Relaxed structures from a DFT study of the aqueous equilibrium [Ba(H2O)9]²⁺ + H3SiO4⁻ ⇌ [Ba(H3SiO4)(H2O)7]⁺ + 2 H2O; ligand, in any protonation state: silicate

They can include metastable forms and fragments. Learned potentials proposed many of the starting structures.

A dissolved species (1 Ba, 21 H, 13 O and 1 Si atoms, charge +1, singlet), relaxed in B3LYP-D4 in a continuum of water:
36
pbc="F F F"
Ba -0.327 -0.244 0.548
O 1.078 1.69 -3.095
Si 1.78 0.185 -2.87
O 3.198 0.368 -2.045
O 2.331 -0.371 -4.327
O 0.694 -0.699 -2.13
O -1.067 -0.796 3.442
O -0.336 1.77 2.643
O -0.324 2.261 -0.781
O 2.305 0.99 0.532
O -1.906 -0.549 -1.973
O 0.752 -2.763 -0.548
O -3.008 0.706 0.975
O -2.516 -2.102 0.812
O 1.447 -1.46 2.482
H 1.621 2.383 -3.499
H 3.056 0.585 -1.098
H 1.67 -0.549 -5.011
H -1.027 0.171 3.573
H -1.893 -1.088 3.855
H 0.503 2.139 2.962
H -0.922 2.536 2.544
H 0.12 2.18 -1.657
H -1.188 2.656 -0.969
H 2.881 0.714 1.263
H 2.28 1.959 0.588
H -0.946 -0.57 -2.257
H -2.254 0.292 -2.304
H 0.822 -2.123 -1.315
H 0.147 -3.458 -0.844
H -3.259 1.149 1.8
H -3.342 -0.206 1.067
H -2.821 -2.611 0.045
H -2.576 -2.717 1.56
H 0.785 -1.403 3.198
H 2.24 -1.025 2.833

A dissolved species (1 Ba, 17 H, 11 O and 1 Si atoms, charge +1, singlet), relaxed in B3LYP-D4 in a continuum of water:
30
pbc="F F F"
Ba -0.258 -0.91 -0.234
O 0.437 1.799 -0.929
Si 0.877 2.789 0.344
O 1.581 4.172 -0.222
O -0.608 3.284 0.91
O 1.743 1.92 1.337
O -2.428 -2.605 0.233
O -2.215 0.989 0.618
O 2.532 -0.311 0.079
O -1.869 -0.325 -2.455
O 0.319 -0.041 2.442
O 0.837 -2.058 -2.541
O 0.71 -3.267 0.925
H -0.09 2.182 -1.646
H 2.533 4.143 -0.399
H -0.639 3.86 1.688
H -2.507 -3.23 0.97
H -3.341 -2.396 -0.019
H -2.742 0.779 1.403
H -1.798 1.857 0.815
H 2.396 0.543 0.582
H 3.056 -0.875 0.667
H -2.676 0.204 -2.361
H -2.047 -0.925 -3.195
H 0.896 -0.62 2.963
H 0.893 0.735 2.175
H 1.732 -2.428 -2.578
H 0.677 -1.701 -3.428
H 1.649 -3.414 1.119
H 0.353 -4.15 0.74

A dissolved species (1 Ba, 15 H, 10 O and 1 Si atoms, charge +1, singlet), relaxed in B3LYP-D4 in a continuum of water:
27
pbc="F F F"
Ba -0.352 -0.921 -0.401
O 1.321 1.037 -0.874
Si 1.59 2.381 -0.108
O 2.678 3.45 -0.758
O 0.184 3.275 -0.017
O 2.093 2.023 1.448
O 0.677 -1.945 -2.813
O -2.428 -1.699 1.345
O 0.959 -3.231 0.476
O -1.866 1.419 0.113
O 0.744 -0.286 2.14
O -2.491 -1.39 -2.16
H 1.008 -4.084 0.017
H -2.399 1.504 0.918
H 1.248 0.557 2.064
H -2.449 -1.219 -3.114
H -2.88 -1.06 1.919
H 0.193 4.122 0.452
H 1.624 -1.921 -3.022
H 3.598 3.157 -0.833
H 2.294 2.755 2.051
H -3.418 -1.236 -1.919
H -2.395 -2.516 1.866
H 1.189 -3.427 1.397
H 0.353 -2.759 -3.229
H 0.179 -0.18 2.92
H -1.255 2.192 0.123

A dissolved species (1 Ba, 17 H, 11 O and 1 Si atoms, charge +1, singlet), relaxed in B3LYP-D4 in a continuum of water:
30
pbc="F F F"
Ba 0.48 0.443 -0.073
O 0.485 -2.43 0.525
Si -1 -2.711 -0.189
O -2.146 -2.799 1.006
O -0.91 -4.235 -0.82
O -1.192 -1.511 -1.202
O -2.502 0.692 -0.795
O -0.123 2.99 0.999
O 1.647 0.187 2.459
O 0.23 1.932 -2.431
O -1.79 -0.076 1.749
O 2.862 1.956 -0.19
O 2.418 -0.879 -1.636
H -0.179 3.093 1.962
H 3.595 1.763 -0.795
H 0.869 2.581 -2.765
H -2.178 -0.22 -1.07
H -1.893 0.329 2.624
H 2.253 0.83 2.857
H -1.716 -4.611 -1.204
H 2.23 -1.788 -1.915
H 0.725 -2.928 1.32
H -2.926 1.085 -1.57
H -0.878 3.493 0.656
H 1.222 -0.257 3.209
H 2.875 2.919 -0.082
H -2.429 0.38 1.167
H -0.612 2.169 -2.848
H 2.832 -0.462 -2.407
H -2.249 -1.934 1.455

A dissolved species (1 Ba, 17 H, 11 O and 1 Si atoms, charge +1, singlet), relaxed in B3LYP-D4 in a continuum of water:
30
pbc="F F F"
Ba 0.203 -0.628 -0.457
O 1.027 0.828 1.58
Si 0.622 2.294 1.995
O -1.009 2.502 2.223
O 1.323 2.93 3.36
O 1.122 3.348 0.789
O 2.344 -0.844 -2.265
O -1.558 -1.702 1.587
O -0.445 -3.252 -1.342
O -2.241 0.74 0.444
O 0.627 1.962 -1.55
O 1.958 -2.505 0.716
O -1.584 -0.487 -2.657
H 2.451 -0.266 -3.037
H 2.177 -3.361 0.317
H -1.234 -3.456 -1.867
H -3.026 0.99 -0.066
H -2.051 0.339 -2.86
H 0.807 2.583 -0.806
H -1.295 -1.639 2.519
H 0.854 4.275 0.868
H -1.557 1.942 1.629
H 2.749 -1.686 -2.524
H 1.092 2.514 4.203
H -0.259 -4.065 -0.847
H -1.962 -2.579 1.499
H -2.486 -0.063 0.943
H 2.748 -2.258 1.221
H -0.046 2.4 -2.091
H -1.351 -0.856 -3.523

A dissolved species (1 Ba, 15 H, 10 O and 1 Si atoms, charge +1, singlet), relaxed in B3LYP-D4 in a continuum of water:
27
pbc="F F F"
Ba 0.013 -0.123 -0.833
O 1.286 0.182 1.57
Si 0.729 1.546 2.145
O -0.148 2.191 0.881
O -0.225 1.405 3.493
O 1.821 2.718 2.546
O -2.116 -0.733 0.952
O -0.929 -2.399 -2.148
O -2.127 1.211 -2.025
O 1.157 1.504 -2.771
O 0.122 -2.149 1.669
O 2.361 -1.519 -1.393
H 0.669 -1.321 1.815
H 2.829 -2.035 -0.719
H -1.864 -2.518 -2.378
H -2.27 1.316 -2.978
H 2.109 1.577 -2.942
H -1.637 -1.451 1.415
H 2.318 2.611 3.37
H -0.674 2.993 1.009
H -0.836 0.653 3.51
H -0.619 -3.285 -1.902
H -2.957 -1.122 0.669
H -3.012 1.258 -1.631
H 2.559 -1.963 -2.232
H 0.656 -2.899 1.966
H 0.785 2.354 -3.054

A dissolved species (1 Ba, 13 H, 9 O and 1 Si atoms, charge +1, singlet), relaxed in B3LYP-D4 in a continuum of water:
24
pbc="F F F"
Ba -0.764 -0.361 0.057
O 2.757 1.869 -1.968
Si 1.601 2.007 -0.785
O 1.911 3.49 -0.12
O 1.872 0.8 0.348
O 0.092 1.817 -1.198
O 0.972 -1.735 -1.664
O -0.841 1.13 2.419
O -2.334 -1.649 -1.853
O -3.43 -0.142 0.85
O 0.353 -2.26 1.772
H 2.765 1.044 -2.475
H 2.837 3.742 0.009
H 2.767 0.624 0.668
H 0.797 -2.597 -2.071
H 1.933 -1.708 -1.537
H -1.498 1.068 3.129
H -0.044 1.487 2.841
H -2.039 -1.962 -2.722
H -3.302 -1.675 -1.89
H -4.219 -0.402 0.35
H -3.766 0.35 1.615
H 0.489 -2.103 2.72
H 1.089 -2.833 1.506

A dissolved species (1 Ba, 17 H, 11 O and 1 Si atoms, charge +1, singlet), relaxed in B3LYP-D4 in a continuum of water:
30
pbc="F F F"
Ba -0.452 -0.878 -0.09
O -1.087 1.647 0.354
Si -0.079 2.845 0.509
O 1.001 2.727 -0.786
O -0.676 4.391 0.515
O 0.792 2.836 1.917
O -1.83 -1.739 2.191
O 1.431 -2.916 0.478
O -3.167 -1.226 -0.754
O 2.252 0.243 -0.306
O -0.62 -2.776 -2.174
O -0.11 0.715 -2.479
O 1.22 0.037 2.225
H 0.305 1.518 -2.1
H 0.988 1.926 2.226
H 2.039 -2.832 1.228
H -3.839 -0.73 -0.261
H -1.459 -1.819 3.083
H 2.92 -0.107 -0.914
H 1.993 0.019 1.627
H 0.158 -3.081 -2.665
H -1.196 4.66 -0.256
H 1.593 3.475 -0.956
H -3.48 -1.219 -1.672
H 1.494 -0.423 3.032
H 2.076 1.163 -0.597
H -1.332 -2.751 -2.832
H 0.489 0.432 -3.187
H 1.209 -3.859 0.443
H -2.635 -2.28 2.202

A dissolved species (1 Ba, 19 H, 12 O and 1 Si atoms, charge +1, singlet), relaxed in B3LYP-D4 in a continuum of water:
33
pbc="F F F"
Ba -0.001 0.758 -0.153
O -0.775 -1.398 1.648
Si -0.313 -2.943 1.213
O -1.203 -4.074 2.024
O -0.474 -3.081 -0.348
O 1.253 -2.985 1.792
O -0.792 1.911 -2.657
O 2.392 1.715 -1.301
O -0.117 3.623 -0.427
O 2.214 -0.396 1.273
O -2.002 -1.044 -1.193
O 1.167 -1.431 -1.655
O -2.613 1.729 0.398
O 0.029 1.753 2.484
H -0.698 -1.136 2.577
H -1.092 -4.138 2.985
H 1.778 -3.787 1.648
H -0.232 1.828 -3.445
H -1.699 1.81 -2.986
H 3.03 1.109 -1.708
H 2.422 2.514 -1.85
H 0.671 4.184 -0.37
H -0.33 3.58 -1.377
H 3.074 -0.387 0.825
H 2.048 -1.34 1.488
H -1.534 -1.895 -0.958
H -2.103 -1.065 -2.155
H 0.608 -2.156 -1.248
H 0.962 -1.453 -2.601
H -2.789 2.679 0.32
H -3.356 1.304 -0.057
H -0.295 2.632 2.735
H 0.773 1.581 3.081

A dissolved species (1 Ba, 15 H, 10 O and 1 Si atoms, charge +1, singlet), relaxed in B3LYP-D4 in a continuum of water:
27
pbc="F F F"
Ba -0.961 0.699 0.556
O 0.582 0.268 -1.63
Si 1.804 -0.704 -1.833
O 2.519 -0.748 -3.324
O 1.313 -2.275 -1.583
O 2.974 -0.313 -0.707
O -0.168 3.362 0.658
O -1.342 -0.011 3.225
O -3.724 0.959 0.844
O -0.611 -2.084 0.417
O -1.982 0.079 -2.099
O 1.658 0.539 1.57
H -2.304 -0.819 -2.266
H 0.753 3.662 0.614
H 2.258 0.218 0.856
H -2.149 -0.418 3.575
H 0.074 -2.325 -0.247
H 1.965 -2.989 -1.647
H -4.184 1.322 1.617
H 2.926 0.07 -3.647
H 1.86 -0.012 2.341
H -0.635 -0.304 3.82
H 3.804 -0.813 -0.703
H -0.39 -2.592 1.212
H -4.353 1.05 0.112
H -0.699 4.146 0.448
H -0.987 0.031 -2.179

A dissolved species (1 Ba, 17 H, 11 O and 1 Si atoms, charge +1, singlet), relaxed in B3LYP-D4 in a continuum of water:
30
pbc="F F F"
Ba 0.136 -0.135 0.398
O -0.012 2.049 -1.498
Si -1.154 1.475 -2.576
O -2.012 0.631 -1.412
O -2.061 2.774 -3.06
O -0.596 0.58 -3.743
O 0.531 -0.876 3.082
O 2.955 0.011 -0.03
O 1.168 2.115 1.766
O -1.737 -2.226 0.594
O 0.605 -1.239 -2.21
O 1.694 -2.552 0.467
O -1.992 1.114 1.78
H 0.748 2.529 -1.856
H -2.693 0.015 -1.717
H -2.266 2.822 -4.006
H 0.819 -0.291 3.799
H 0.39 -1.739 3.501
H 3.137 -0.928 0.153
H 3.582 0.504 0.52
H 2.061 2.14 2.143
H 0.619 2.606 2.397
H -1.468 -3.144 0.756
H -2.575 -2.125 1.072
H 0.211 -0.615 -2.894
H 1.537 -1.337 -2.455
H 1.608 -3.199 -0.25
H 1.836 -3.083 1.266
H -2.839 1.235 1.323
H -2.231 0.891 2.693

A dissolved species (1 Ba, 19 H, 12 O and 1 Si atoms, charge +1, singlet), relaxed in B3LYP-D4 in a continuum of water:
33
pbc="F F F"
Ba -0.325 0.411 0.558
O 0.07 -2.137 -0.93
Si 1.208 -2.053 -2.153
O 0.216 -1.47 -3.36
O 2.418 -1.106 -1.789
O 1.73 -3.577 -2.522
O -3.023 -0.459 0.938
O -1.594 2.901 0.123
O -1.739 1.188 2.943
O 2.32 -0.723 0.862
O 1.506 1.384 -1.465
O -1.529 0.297 -2.039
O -0.361 -1.763 2.356
O 1.259 2.34 1.844
H 0.218 -2.788 -0.229
H 0.645 -1.092 -4.142
H 1.067 -4.226 -2.801
H -3.757 -0.247 0.343
H -3.194 0.051 1.749
H -2.306 2.978 -0.531
H -1.066 3.707 0.006
H -1.979 2.116 3.09
H -1.47 0.86 3.815
H 2.506 -0.896 -0.105
H 3.025 -0.128 1.156
H 1.952 0.512 -1.671
H 2.212 1.961 -1.14
H -1.001 -0.283 -2.63
H -1.582 1.145 -2.504
H 0.431 -2.067 2.824
H -1.103 -2.01 2.928
H 2.229 2.347 1.828
H 1.018 2.828 2.646

A dissolved species with 12 outer waters (1 Ba, 43 H, 24 O and 1 Si atoms, charge +1, singlet), relaxed in B3LYP-D4 in a continuum of water:
69
pbc="F F F"
Ba -0.086 -0.046 -0.601
O 0.665 -2.072 -2.544
Si 2.048 -1.812 -3.42
O 1.42 -0.878 -4.658
O 3.185 -1.088 -2.59
O 2.599 -3.25 -4.028
O -2.653 -1.224 -1.219
O -1.456 2.455 -1.037
O -2.424 0.364 1.116
O 2.463 -1.315 -0.021
O 2.214 1.259 -1.834
O -0.527 0.712 -3.413
O -0.529 -2.142 1.304
O 1.005 1.327 1.627
H 0.55 -2.97 -2.117
H 2.047 -0.356 -5.18
H 1.989 -3.77 -4.572
H -2.97 -0.829 -2.07
H -3.069 -0.717 -0.498
H -1.834 2.482 -1.931
H -2.193 2.687 -0.45
H -2.793 1.241 1.297
H -2.227 -0.013 1.996
H 2.847 -1.279 -0.944
H 3.013 -0.703 0.518
H 2.729 0.451 -2.129
H 2.739 1.736 -1.169
H 0.078 0.156 -3.953
H -0.163 1.622 -3.511
H -1.006 -1.832 2.093
H -1.123 -2.804 0.888
H 1.746 0.863 2.053
H 0.41 1.622 2.357
O -3.121 -0.062 -3.628
H -2.207 0.32 -3.638
H -3.719 0.7 -3.638
O 0.342 -4.42 -1.346
H -0.548 -4.292 -0.951
H 0.983 -4.324 -0.601
O -0.835 2.002 3.588
H -1.137 1.061 3.594
H -1.494 2.469 3.051
O -2.137 -3.727 -0.322
H -2.466 -2.896 -0.746
H -2.918 -4.256 -0.106
O 3.858 0.571 1.465
H 3.794 1.416 0.981
H 4.805 0.439 1.627
O -1.553 -0.676 3.651
H -2.235 -0.636 4.374
H -0.749 -1.012 4.079
O -2.026 2.148 6.163
H -1.567 2.246 5.3
H -2.59 2.933 6.241
O 2.251 -3.948 0.59
H 1.874 -4.022 1.479
H 2.359 -2.973 0.439
O 1.026 3.029 -3.53
H 0.802 3.688 -2.836
H 1.591 2.395 -3.026
O 2.626 3.102 0.312
H 1.988 2.597 0.872
H 3.068 3.723 0.91
O -3.278 -0.267 5.693
H -2.934 0.633 5.915
H -4.199 -0.129 5.424
O 0.539 4.445 -1.113
H -0.189 3.798 -0.989
H 1.3 4.044 -0.64

A dissolved species with 12 outer waters (1 Ba, 41 H, 23 O and 1 Si atoms, charge +1, singlet), relaxed in B3LYP-D4 in a continuum of water:
66
pbc="F F F"
Ba -0.062 0.023 -0.111
O 0.981 2.727 -0.693
Si 2.006 3.507 0.371
O 3.366 3.901 -0.491
O 1.27 4.951 0.713
O 2.269 2.597 1.645
O -2.67 -0.926 0.497
O -1.749 2.367 -0.284
O 2.739 0.244 0.489
O -1.508 -0.472 -2.542
O 0.255 1.147 2.483
O 1.177 -1.953 -1.709
O 0.214 -2.421 1.31
H 1.316 2.581 -1.621
H 3.838 3.126 -0.865
H 1.326 5.258 1.629
H -2.624 -1.909 0.514
H -3.219 -0.698 -0.29
H -1.937 2.569 0.664
H -0.924 2.85 -0.486
H 2.676 1.09 1.024
H 3.125 -0.428 1.093
H -2.423 -0.152 -2.386
H -1.58 -1.451 -2.562
H 0.588 0.417 3.045
H 1.044 1.742 2.273
H 1.9 -2.412 -1.228
H 1.523 -1.58 -2.54
H 0.994 -2.885 0.932
H -0.57 -2.973 1.087
O 4.203 1.403 -1.492
H 5.099 1.063 -1.629
H 3.788 0.835 -0.792
O 2.039 2.125 -3.083
H 1.612 1.308 -3.436
H 2.887 1.818 -2.693
O 0.862 -0.214 -3.967
H -0.063 -0.231 -3.636
H 0.799 -0.319 -4.928
O -1.17 -3.238 -2.215
H -1.143 -3.9 -2.922
H -0.236 -2.943 -2.077
O -2.065 -3.606 0.33
H -2.527 -4.434 0.529
H -1.811 -3.641 -0.626
O 1.188 -1.287 3.579
H 0.709 -1.797 2.879
H 0.944 -1.695 4.423
O 2.643 -3.269 0.212
H 3.129 -2.809 0.937
H 2.964 -4.182 0.208
O -2.089 2.596 2.46
H -2.81 1.931 2.517
H -1.263 2.077 2.6
O -5.16 1.924 0.026
H -4.877 1.504 0.873
H -6.128 1.922 0.052
O -4.057 0.649 2.218
H -4.572 0.186 2.895
H -3.571 -0.049 1.709
O 3.563 -1.713 2.267
H 2.819 -1.595 2.906
H 4.383 -1.692 2.783
O -4.09 0.085 -1.675
H -4.533 0.792 -1.137
H -4.807 -0.443 -2.058
